Relaxed point defects in TaPd9Ti6 (Pmma)

Each is one defect in a periodic cell, named by the atoms that it adds and removes. Nearby atoms may have rearranged, and its site needn't be the most stable one. Unless it was free, the lattice is the bulk crystal's, which may come from another functional.

One interstitial C atom (CPd18Ta2Ti12, net moment 5.3 μB), relaxed in r2SCAN with the lattice free:
33
Lattice="-4.7158 0 -0.1509 -0.1489 -0.0001 -4.6853 0.0001 -22.8462 0.0002" pbc="T T T"
C -2.515 -8.566 -4.751
Ti -3.483 -15.755 -3.766
Ti -3.475 -12.941 -3.772
Pd -3.556 -21.459 -3.68
Ti -3.578 -18.701 -3.671
Ti -3.514 -10.04 -3.728
Ti -3.521 -7.109 -3.72
Ti -3.581 -4.114 -3.663
Pd -3.556 -1.364 -3.676
Ta -1.238 -22.833 -3.502
Pd -1.19 -19.942 -3.474
Pd -1.19 -2.881 -3.48
Pd -1.096 -17.171 -3.375
Pd -1.085 -14.344 -3.364
Pd -1.096 -11.488 -3.38
Pd -1.113 -5.654 -3.403
Pd -1.009 -8.566 -3.296
Pd -3.797 -14.344 -1.453
Pd -3.873 -8.566 -1.522
Pd -3.786 -17.171 -1.443
Pd -3.786 -11.488 -1.437
Pd -3.769 -5.654 -1.414
Ta -3.644 -22.833 -1.315
Pd -3.692 -19.942 -1.343
Pd -3.692 -2.881 -1.338
Ti -1.301 -4.114 -1.154
Pd -1.326 -21.459 -1.138
Ti -1.304 -18.701 -1.146
Ti -1.398 -15.755 -1.051
Ti -1.368 -10.04 -1.09
Ti -1.361 -7.109 -1.098
Pd -1.326 -1.364 -1.141
Ti -1.407 -12.941 -1.046
